Relaxed structures: I4/mcm BaTe2(100) on P212121 Ag2SiO3(001)

1 cell of BaTe2(100) on 2 of Ag2SiO3(001), with [010] along [010]; the film is strained by +1.8% and −2.9% in the plane and +1.3% along its normal. The learned potential PET-MAD placed the film on the substrate, for up to three pairs of terminations. DFT then relaxed up to 6 Å on each side of the interface, with the rest of the substrate held and the rest of the film rigid, and the same atoms of each slab alone.

The interface (40 Ag, 14 Ba, 60 O, 20 Si and 28 Te atoms), relaxed in r2SCAN+rVV10:
162
Lattice="0 6.9975 0 -9.102 0 0 0 0 64" pbc="T T F"
Ag -6.873 3.841 7.303
Ag -2.322 3.841 7.303
O -8.245 5.483 7.288
O -3.694 5.483 7.288
Si -8.826 5.887 8.699
Si -4.275 5.887 8.699
Ag -9.076 2.423 8.76
Ag -4.525 2.423 8.76
O -4.995 0.311 8.912
O -0.444 0.311 8.912
O -5.392 4.683 9.093
O -0.841 4.683 9.093
O -7.694 5.716 9.947
O -3.143 5.716 9.947
O -7.236 3.052 9.967
O -2.685 3.052 9.967
Si -6.605 4.51 10.204
Si -2.054 4.51 10.204
Ag -6.361 0.867 10.583
Ag -1.81 0.867 10.583
O -5.914 4.656 11.671
O -1.363 4.656 11.671
Ag -9.041 2.832 11.766
Ag -4.49 2.832 11.766
Ag -4.591 6.362 12.232
Ag -0.04 6.362 12.232
O -7.722 1.079 12.4
O -3.171 1.079 12.4
Ag -7.273 4.428 13.343
Ag -2.722 4.428 13.343
Si -7.058 0.983 13.882
Si -2.507 0.983 13.882
O -5.926 2.179 14
O -1.375 2.179 14
O -6.412 6.538 14.15
O -1.861 6.538 14.15
O -8.688 3.958 14.873
O -4.137 3.958 14.873
O -8.202 1.32 15.024
O -3.651 1.32 15.024
Si -4.782 2.515 15.142
Si -0.231 2.515 15.142
Ag -4.997 6.069 15.681
Ag -0.446 6.069 15.681
O -5.479 2.427 16.611
O -0.928 2.427 16.611
Ag -6.925 4.162 16.714
Ag -2.374 4.162 16.714
Ag -6.728 0.663 17.286
Ag -2.177 0.663 17.286
O -8.174 5.926 17.389
O -3.623 5.926 17.389
Ag -8.656 2.57 18.319
Ag -4.105 2.57 18.319
Si -8.871 6.014 18.858
Si -4.32 6.014 18.858
O -5.451 4.819 18.976
O -0.9 4.819 18.976
O -4.965 0.459 19.127
O -0.414 0.459 19.127
O -7.241 3.039 19.85
O -2.69 3.039 19.85
O -7.727 5.678 20
O -3.176 5.678 20
Si -6.595 4.482 20.118
Si -2.044 4.482 20.118
Ag -6.38 0.929 20.657
Ag -1.829 0.929 20.657
O -5.899 4.57 21.587
O -1.348 4.57 21.587
Ag -9.004 2.836 21.69
Ag -4.453 2.836 21.69
Ag -4.649 6.334 22.263
Ag -0.098 6.334 22.263
O -7.754 1.071 22.366
O -3.203 1.071 22.366
Ag -7.273 4.428 23.295
Ag -2.722 4.428 23.295
Si -7.058 0.983 23.834
Si -2.507 0.983 23.834
O -5.926 2.179 23.953
O -1.375 2.179 23.953
O -6.412 6.538 24.103
O -1.861 6.538 24.103
O -8.688 3.958 24.826
O -4.137 3.958 24.826
O -8.202 1.32 24.976
O -3.651 1.32 24.976
Si -4.782 2.515 25.095
Si -0.231 2.515 25.095
Ag -4.997 6.069 25.634
Ag -0.446 6.069 25.634
O -5.494 2.441 26.547
O -0.948 2.41 26.556
Ag -6.898 4.192 26.698
Ag -2.359 4.166 26.714
Ag -2.276 0.691 27.145
Ag -6.802 0.609 27.221
O -8.278 5.827 27.432
O -3.615 5.896 27.369
Ag -8.649 2.584 28.21
Ag -4.176 2.687 28.312
O -5.071 0.557 28.833
Si -4.374 6.12 28.798
Si -8.899 5.914 28.933
O -5.46 4.921 29.031
O -1.064 4.864 29.058
O -0.211 0.415 29.32
O -7.084 2.952 29.577
Ag -1.852 1.639 29.858
O -3.258 5.995 30.019
O -3.063 3.382 30.066
Si -6.562 4.375 30.131
O -7.826 5.44 30.084
Si -2.188 4.732 30.263
Ag -6.044 1.334 30.674
Ag -8.559 0.838 31.573
O -6.065 4.32 31.648
O -1.605 4.834 31.738
Ag -3.667 0.606 31.891
Te -6.167 0.159 33.01
Te -1.524 1.705 33.046
Ba -8.496 4.504 33.059
Ba -3.958 4.272 33.162
Te -6.307 2.246 34.841
Te -1.66 6.561 34.855
Te -1.711 3.51 36.317
Te -6.26 5.377 36.333
Ba -3.989 0.937 37.332
Ba -8.552 0.922 37.379
Te -6.252 3.472 38.397
Te -1.76 5.388 38.4
Te -1.752 1.894 40.027
Te -6.247 6.973 40.024
Ba -8.552 4.434 41.02
Ba -4.003 4.432 41.056
Te -1.701 6.971 42.047
Te -6.311 1.89 42.05
Te -1.696 3.474 43.675
Te -6.303 5.393 43.678
Ba -8.554 0.933 44.707
Ba -4.001 0.935 44.67
Te -6.252 3.472 45.698
Te -1.76 5.388 45.701
Te -1.752 1.894 47.328
Te -6.247 6.973 47.325
Ba -8.552 4.434 48.321
Ba -4.003 4.432 48.357
Te -1.701 6.971 49.348
Te -6.311 1.89 49.351
Te -1.696 3.474 50.976
Te -6.303 5.393 50.978
Ba -8.553 0.932 52.02
Ba -3.998 0.933 51.993
Te -6.283 3.486 52.995
Te -1.728 5.373 53.001
Te -6.271 0.063 54.749
Te -1.728 1.807 54.745
Ba -8.549 4.43 55.52
Ba -4.005 4.427 55.519
Te -6.279 2.02 56.723
Te -1.732 6.839 56.712

The strained slab of I4/mcm BaTe2(100) alone (14 Ba and 28 Te atoms), relaxed in r2SCAN+rVV10:
42
Lattice="0 6.9975 0 -9.102 0 0 0 0 38.4" pbc="T T F"
Te -1.732 2.025 7.171
Te -6.286 6.853 7.168
Ba -8.56 4.439 8.348
Ba -4.01 4.439 8.349
Te -1.729 0.067 9.152
Te -6.291 1.811 9.152
Te -1.734 3.498 10.877
Te -6.285 5.383 10.878
Ba -8.562 0.939 11.884
Ba -4.009 0.942 11.854
Te -6.258 3.48 12.906
Te -1.766 5.396 12.909
Te -1.758 1.902 14.536
Te -6.253 6.981 14.533
Ba -8.558 4.441 15.529
Ba -4.009 4.439 15.565
Te -6.317 1.897 16.559
Te -1.707 6.978 16.556
Te -1.702 3.482 18.184
Te -6.309 5.4 18.187
Ba -8.56 0.941 19.216
Ba -4.007 0.943 19.179
Te -6.258 3.48 20.207
Te -1.766 5.396 20.21
Te -1.758 1.902 21.837
Te -6.253 6.981 21.834
Ba -8.558 4.441 22.83
Ba -4.009 4.439 22.866
Te -6.317 1.897 23.86
Te -1.707 6.978 23.857
Te -1.702 3.482 25.485
Te -6.309 5.4 25.487
Ba -8.56 0.939 26.529
Ba -4.004 0.941 26.503
Te -6.29 3.494 27.503
Te -1.734 5.38 27.51
Te -6.278 0.07 29.258
Te -1.734 1.814 29.255
Ba -8.556 4.437 30.029
Ba -4.011 4.435 30.028
Te -6.285 2.028 31.232
Te -1.738 6.846 31.221
